Relaxed structures: BaCa2Br6

In BaCa2Br6, a fraction x of the Br atoms was replaced by I. Every composition used one cell of 9 atoms with 6 of these sites, and the atoms and the lattice relaxed.

BaCa2Br6 (P-31m), relaxed in r2SCAN:
{"group": "P-31m", "cell": {"a": 7.444, "c": 6.934}, "sites": [["Ba", "1a", 0, 0, 0], ["Br", "6k", 0, 0.3593, 0.2644], ["Ca", "2d", "1/3", "2/3", 0.5]]}

BaCa2I2Br4 (C2), relaxed in PBEsol:
{"group": "C2", "cell": {"a": 7.556, "b": 12.773, "c": 7.099, "beta": 93.46}, "sites": [["Ba", "2a", 0, 0.0282, 0], ["Br", "4c", 0.1514, 0.4962, 0.7299], ["Br", "4c", 0.1914, 0.1739, 0.7128], ["Ca", "2b", 0, 0.3318, 0.5], ["Ca", "2b", 0, 0.6613, 0.5], ["I", "4c", 0.1939, 0.8192, 0.772]]}

BaCa2I4Br2 (C2), relaxed in PBEsol:
{"group": "C2", "cell": {"a": 7.691, "b": 13.265, "c": 7.226, "beta": 91.92}, "sites": [["Ba", "2a", 0, 0.9765, 0], ["Br", "4c", 0.1786, 0.8223, 0.2858], ["Ca", "2b", 0, 0.3318, 0.5], ["Ca", "2b", 0, 0.6757, 0.5], ["I", "4c", 0.1413, 0.5039, 0.258], ["I", "4c", 0.175, 0.1818, 0.2362]]}

BaCa2I5Br (Cm), relaxed in PBEsol:
{"group": "Cm", "cell": {"a": 7.832, "b": 13.419, "c": 7.251, "beta": 92.15}, "sites": [["Ba", "2a", 0.0231, 0, 0.0303], ["Br", "2a", 0.3694, 0, 0.2753], ["Ca", "4b", 0.4972, 0.1627, 0.4975], ["I", "2a", 0.1552, 0.5, 0.7523], ["I", "4b", 0.1744, 0.1713, 0.7301], ["I", "4b", 0.3045, 0.3149, 0.2434]]}

BaCa2I6 (P-31m), relaxed in r2SCAN:
{"group": "P-31m", "cell": {"a": 8.015, "c": 7.482}, "sites": [["Ba", "1a", 0, 0, 0], ["Ca", "2d", "1/3", "2/3", 0.5], ["I", "6k", 0, 0.3579, 0.2609]]}

BaCa2I6 (P-31m), relaxed in PBEsol:
{"group": "P-31m", "cell": {"a": 7.9, "c": 7.328}, "sites": [["Ba", "1a", 0, 0, 0], ["Ca", "2d", "1/3", "2/3", 0.5], ["I", "6k", 0, 0.3602, 0.2571]]}
